Relaxed structures from a DFT study of the reaction InCH3(g) + H* → InH(CH3)* (insertion in a surface bond) at a surface P atom on H-covered InP(001)-2×2

They can include metastable forms and reference structures, such as a clean host or a free molecule. Learned potentials proposed many of the starting structures, and made any amorphous part.

A slab (CH19In25P32), relaxed in r2SCAN+rVV10 with the first 28 atoms held:
77
Lattice="11.7716 0 0 0 11.7716 0 0 0 27.5" pbc="T T F"
H 0.703 0.703 6
H 6.588 0.703 6
H 2.24 2.24 6
H 8.126 2.24 6
H 5.183 5.183 6
H 11.069 5.183 6
H 0.703 6.588 6
H 6.588 6.588 6
H 2.24 8.126 6
H 8.126 8.126 6
H 5.183 11.069 6
H 11.069 11.069 6
P 1.472 1.472 6.929
P 7.357 1.472 6.929
P 4.414 4.414 6.929
P 10.3 4.414 6.929
P 1.472 7.357 6.929
P 7.357 7.357 6.929
P 4.414 10.3 6.929
P 10.3 10.3 6.929
In 2.943 0 8.4
In 8.829 0 8.4
In 0 2.943 8.4
In 5.886 2.943 8.4
In 2.943 5.886 8.4
In 8.829 5.886 8.4
In 0 8.829 8.4
In 5.886 8.829 8.4
P 4.466 1.45 9.88
P 10.243 1.558 9.87
P 7.451 4.349 9.861
P 1.451 4.465 9.866
P 10.351 7.342 9.888
P 4.348 7.452 9.872
P 1.559 10.237 9.871
P 7.344 10.343 9.864
In 5.926 5.917 11.13
In 0.018 0.01 11.157
In 3 3.011 11.214
In 8.901 8.914 11.236
In 5.941 0.022 11.471
In 8.894 3.011 11.517
In 0.049 5.911 11.485
In 3.002 8.902 11.532
P 1.501 1.502 12.543
P 7.396 7.389 12.54
P 4.467 4.492 12.578
P 10.31 10.413 12.638
P 7.417 1.503 13.031
P 10.366 4.454 13.086
P 1.512 7.406 13.063
P 4.497 10.34 13.091
In 2.899 0.249 14.243
In 5.732 3.054 14.227
In 0.106 2.707 14.287
In 3.242 5.89 14.292
In 8.813 6.175 14.257
In 6.025 8.601 14.297
In 11.557 8.942 14.272
In 9.064 0.014 14.427
P 2.25 3.728 15.441
P 6.659 5.208 15.452
P 8.174 9.551 15.489
P 0.776 11.083 15.469
P 3.819 2.166 15.707
P 5.098 6.764 15.835
P 9.738 7.987 15.807
P 11.009 0.886 15.868
H 6.574 0.573 16.038
H 7.799 1.869 16.255
C 7.058 1.238 16.762
H 1.962 4.014 16.798
H 7.02 4.896 16.789
H 7.825 9.832 16.83
H 1.143 10.76 16.797
H 7.58 0.643 17.516
In 5.567 2.605 17.931

A slab (CH19In25P32), relaxed in r2SCAN+rVV10 with the first 28 atoms held:
77
Lattice="11.7716 0 0 0 11.7716 0 0 0 27.5" pbc="T T F"
H 0.703 0.703 6
H 6.588 0.703 6
H 2.24 2.24 6
H 8.126 2.24 6
H 5.183 5.183 6
H 11.069 5.183 6
H 0.703 6.588 6
H 6.588 6.588 6
H 2.24 8.126 6
H 8.126 8.126 6
H 5.183 11.069 6
H 11.069 11.069 6
P 1.472 1.472 6.929
P 7.357 1.472 6.929
P 4.414 4.414 6.929
P 10.3 4.414 6.929
P 1.472 7.357 6.929
P 7.357 7.357 6.929
P 4.414 10.3 6.929
P 10.3 10.3 6.929
In 2.943 0 8.4
In 8.829 0 8.4
In 0 2.943 8.4
In 5.886 2.943 8.4
In 2.943 5.886 8.4
In 8.829 5.886 8.4
In 0 8.829 8.4
In 5.886 8.829 8.4
P 4.462 1.452 9.888
P 10.241 1.556 9.87
P 7.449 4.347 9.86
P 1.458 4.46 9.864
P 10.354 7.337 9.881
P 4.347 7.451 9.872
P 1.561 10.24 9.871
P 7.338 10.351 9.867
In 5.916 5.906 11.131
In 0.05 0.042 11.157
In 2.984 2.998 11.235
In 8.887 8.898 11.216
In 5.932 0.023 11.485
In 8.895 3.013 11.517
In 0.051 5.904 11.474
In 3.005 8.905 11.532
P 7.377 7.395 12.535
P 1.456 1.551 12.593
P 4.475 4.471 12.584
P 10.361 10.365 12.588
P 7.417 1.509 13.054
P 10.369 4.457 13.065
P 1.534 7.379 13.058
P 4.469 10.36 13.097
In 8.799 6.146 14.222
In 9.145 0.006 14.301
In 2.91 0.32 14.263
In 5.702 3.039 14.27
In 3.252 5.859 14.31
In 5.996 8.611 14.279
In 11.627 8.951 14.256
In 0.097 2.787 14.408
P 8.14 9.617 15.441
P 2.311 3.695 15.489
P 6.659 5.206 15.453
P 0.783 11.092 15.469
P 9.697 8.043 15.713
P 3.87 2.126 15.807
P 5.11 6.774 15.835
P 10.986 0.866 15.869
H 11.3 5.315 16.059
H 10.021 4.08 16.279
H 2.008 4.022 16.83
C 10.636 4.833 16.785
H 6.989 4.864 16.791
H 7.83 9.881 16.798
H 1.124 10.744 16.798
H 11.236 4.326 17.545
In 9.243 6.307 17.94

A slab (CH19In25P32), relaxed in r2SCAN+rVV10 with the first 28 atoms held:
77
Lattice="11.7716 0 0 0 11.7716 0 0 0 27.5" pbc="T T F"
H 0.703 0.703 6
H 6.588 0.703 6
H 2.24 2.24 6
H 8.126 2.24 6
H 5.183 5.183 6
H 11.069 5.183 6
H 0.703 6.588 6
H 6.588 6.588 6
H 2.24 8.126 6
H 8.126 8.126 6
H 5.183 11.069 6
H 11.069 11.069 6
P 1.472 1.472 6.929
P 7.357 1.472 6.929
P 4.414 4.414 6.929
P 10.3 4.414 6.929
P 1.472 7.357 6.929
P 7.357 7.357 6.929
P 4.414 10.3 6.929
P 10.3 10.3 6.929
In 2.943 0 8.4
In 8.829 0 8.4
In 0 2.943 8.4
In 5.886 2.943 8.4
In 2.943 5.886 8.4
In 8.829 5.886 8.4
In 0 8.829 8.4
In 5.886 8.829 8.4
P 4.462 1.453 9.888
P 10.241 1.557 9.87
P 7.449 4.348 9.86
P 1.458 4.46 9.864
P 10.354 7.337 9.881
P 4.347 7.451 9.872
P 1.561 10.24 9.871
P 7.338 10.351 9.866
In 5.916 5.907 11.131
In 0.05 0.043 11.157
In 2.984 2.998 11.235
In 8.887 8.898 11.216
In 5.932 0.023 11.485
In 8.896 3.013 11.517
In 0.051 5.904 11.474
In 3.005 8.905 11.532
P 7.377 7.394 12.536
P 1.457 1.55 12.593
P 4.474 4.472 12.584
P 10.361 10.365 12.588
P 7.418 1.509 13.053
P 10.369 4.457 13.065
P 1.534 7.38 13.06
P 4.469 10.359 13.097
In 8.8 6.147 14.224
In 9.145 0.007 14.3
In 2.911 0.319 14.264
In 5.703 3.039 14.268
In 3.253 5.86 14.311
In 5.996 8.611 14.28
In 11.628 8.953 14.256
In 0.1 2.788 14.407
P 8.139 9.62 15.44
P 2.314 3.694 15.49
P 6.659 5.206 15.454
P 0.783 11.093 15.47
P 9.696 8.046 15.712
P 3.873 2.125 15.806
P 5.111 6.774 15.836
P 10.986 0.868 15.868
H 11.305 5.334 16.053
H 10.051 4.074 16.28
H 2.01 4.021 16.831
C 10.649 4.845 16.781
H 6.985 4.861 16.791
H 7.83 9.885 16.797
H 1.122 10.745 16.799
H 11.258 4.357 17.547
In 9.235 6.304 17.929
